Relaxed surfaces of LiS7Bi4 (P-3m1)

Miller indices refer to the conventional cell with roughly a = 3.9 Å, c = 21.9 Å. A slab's termination, or an adsorbate's site, needn't be the most stable one. Unless it was free, the lattice is the bulk crystal's, which may come from another functional.

A (0001) slab with Bi2LiS3 beyond the crystal's formula (Bi14Li4S24), relaxed in r2SCAN+rVV10:
42
Lattice="3.9495 0 0 0 6.8407 0 0 0 53.7404" pbc="T T F"
S 0 2.655 8.05
Bi 1.975 1.531 9.261
S 1.975 3.276 11.255
S 0 6.808 11.323
Bi 0 2.215 12.91
Bi 1.975 5.713 12.954
S 1.975 0.988 14.575
S 0 4.512 14.592
Li 0 6.795 16.143
Li 1.975 3.492 16.158
S 0 2.269 17.488
S 1.975 5.685 17.528
Bi 1.975 1.137 19.243
Bi 0 4.548 19.268
S 1.975 3.406 20.778
S 0 6.834 20.761
S 1.975 1.139 23.509
S 0 4.561 23.508
Bi 0 2.28 24.976
Bi 1.975 5.7 24.976
S 0 0 26.87
S 1.975 3.42 26.87
Bi 1.975 1.14 28.765
Bi 0 4.561 28.765
S 0 2.28 30.232
S 1.975 5.701 30.231
S 0 0.007 32.98
S 1.975 3.435 32.962
Bi 0 2.293 34.472
Bi 1.975 5.703 34.498
S 1.975 1.155 36.212
S 0 4.572 36.253
Li 0 0.046 37.597
Li 1.975 3.348 37.582
S 0 2.328 39.148
S 1.975 5.853 39.166
Bi 1.975 1.128 40.786
Bi 0 4.626 40.83
S 0 0.032 42.417
S 1.975 3.565 42.485
Bi 1.975 5.31 44.48
S 0 4.185 45.69

A (0001) slab with Bi2S3 beyond the crystal's formula (Bi6LiS10), relaxed in r2SCAN+rVV10:
17
Lattice="3.9495 0 0 -1.9747 3.4203 0 0 0 42.7169" pbc="T T F"
S 1.975 1.14 7.231
Bi 0 2.28 8.698
S 0 0 10.59
Bi 1.975 1.14 12.485
S 0 2.28 13.951
S 0 0 16.695
Bi 0 2.28 18.209
S 1.975 1.14 19.936
Li 0 0 21.358
S 0 2.28 22.781
Bi 1.975 1.14 24.508
S 0 0 26.022
S 1.975 1.14 28.765
Bi 0 2.28 30.232
S 0 0 32.127
Bi 1.975 1.14 34.019
S 0 2.28 35.486
